Relaxed structures: ZrPd4Au4

In ZrPd4Au4, every Pd atom was replaced by Ni, Rh or Pt. Each began in the structure of ZrPd4Au4, and the atoms and the lattice relaxed within its symmetry.

ZrPd4Au4 (I4/mmm), relaxed in PBEsol (VASP):
{"group": "I4/mmm", "cell": {"a": 8.398, "c": 4.117}, "sites": [["Au", "8h", 0.1675, 0.1675, 0.5], ["Pd", "8i", 0, 0.3305, 0], ["Zr", "2a", 0, 0, 0]]}

ZrNi4Au4 (I4/mmm), relaxed in PBEsol (VASP):
{"group": "I4/mmm", "cell": {"a": 8.026, "c": 4.039}, "sites": [["Au", "8h", 0.1715, 0.1715, 0.5], ["Ni", "8i", 0, 0.3428, 0], ["Zr", "2a", 0, 0, 0]]}

ZrRh4Au4 (I4/mmm), relaxed in PBEsol (VASP):
{"group": "I4/mmm", "cell": {"a": 8.387, "c": 3.992}, "sites": [["Au", "8h", 0.168, 0.168, 0.5], ["Rh", "8i", 0, 0.3382, 0], ["Zr", "2a", 0, 0, 0]]}

ZrPt4Au4 (I4/mmm), relaxed in PBEsol (VASP):
{"group": "I4/mmm", "cell": {"a": 8.466, "c": 4.091}, "sites": [["Au", "8h", 0.1666, 0.1666, 0.5], ["Pt", "8i", 0, 0.3315, 0], ["Zr", "2a", 0, 0, 0]]}

ZrNi4Au4 (I4/mmm), held on the lattice of ZrPd4Au4, relaxed in r2SCAN (VASP):
{"group": "I4/mmm", "cell": {"a": 8.474, "c": 4.168}, "sites": [["Au", "8h", 0.1711, 0.1711, 0.5], ["Ni", "8i", 0, 0.3398, 0], ["Zr", "2a", 0, 0, 0]]}

ZrNi4Au4 (I4/mmm), held on the lattice of ZrPd4Au4, relaxed in PBEsol (VASP):
{"group": "I4/mmm", "cell": {"a": 8.398, "c": 4.117}, "sites": [["Au", "8h", 0.1709, 0.1709, 0.5], ["Ni", "8i", 0, 0.3402, 0], ["Zr", "2a", 0, 0, 0]]}
